Relaxed structures: I4/mmm Cs2HgO2(001) on Fd-3m C(111)

4 cells of Cs2HgO2(001) on 14 of C(111), with [010] along [1-21]; the film is strained by +1.1% and +0.0% in the plane and −0.3% along its normal. The learned potential PET-MAD placed the film on the substrate, for up to three pairs of terminations. DFT then relaxed up to 6 Å on each side of the interface, with the rest of the substrate held and the rest of the film rigid, and the same atoms of each slab alone.

The strained slab of I4/mmm Cs2HgO2(001) alone (24 Cs, 12 Hg and 24 O atoms), relaxed in r2SCAN+rVV10:
60
Lattice="0 4.3586 0 -17.6152 0 0 0 0 33.6" pbc="T T F"
Cs -16.245 2.984 7.119
Cs -11.841 2.991 7.118
Cs -7.439 2.98 7.118
Cs -3.034 2.988 7.118
O -14.037 0.812 7.583
O -9.634 0.811 7.584
O -5.23 0.811 7.583
O -0.826 0.811 7.584
Hg -14.046 0.806 9.549
Hg -9.642 0.805 9.549
Hg -5.238 0.804 9.549
Hg -0.835 0.805 9.549
O -14.053 0.8 11.516
O -9.649 0.8 11.516
O -5.245 0.799 11.515
O -0.842 0.8 11.516
Cs -16.251 2.978 11.929
Cs -11.847 2.978 11.929
Cs -7.444 2.978 11.929
Cs -3.04 2.978 11.929
Cs -14.049 0.799 14.421
Cs -9.645 0.799 14.421
Cs -5.242 0.799 14.421
Cs -0.838 0.799 14.421
O -16.251 2.978 14.826
O -11.847 2.978 14.826
O -7.444 2.978 14.826
O -3.04 2.978 14.826
Hg -16.251 2.978 16.81
Hg -11.847 2.978 16.81
Hg -7.444 2.978 16.81
Hg -3.04 2.978 16.81
O -16.251 2.978 18.793
O -11.847 2.978 18.793
O -7.444 2.978 18.793
O -3.04 2.978 18.793
Cs -14.049 0.799 19.199
Cs -9.645 0.799 19.199
Cs -5.242 0.799 19.199
Cs -0.838 0.799 19.199
Cs -16.251 2.978 21.691
Cs -11.847 2.978 21.691
Cs -7.444 2.978 21.691
Cs -3.04 2.978 21.691
O -14.049 0.799 22.096
O -9.646 0.799 22.096
O -5.242 0.799 22.096
O -0.838 0.799 22.096
Hg -14.046 0.804 24.063
Hg -9.642 0.804 24.063
Hg -5.238 0.804 24.063
Hg -0.834 0.804 24.063
O -14.041 0.808 26.028
O -9.637 0.808 26.028
O -5.233 0.808 26.028
O -0.83 0.808 26.028
Cs -16.247 2.984 26.569
Cs -11.843 2.984 26.569
Cs -7.439 2.984 26.569
Cs -3.035 2.984 26.569
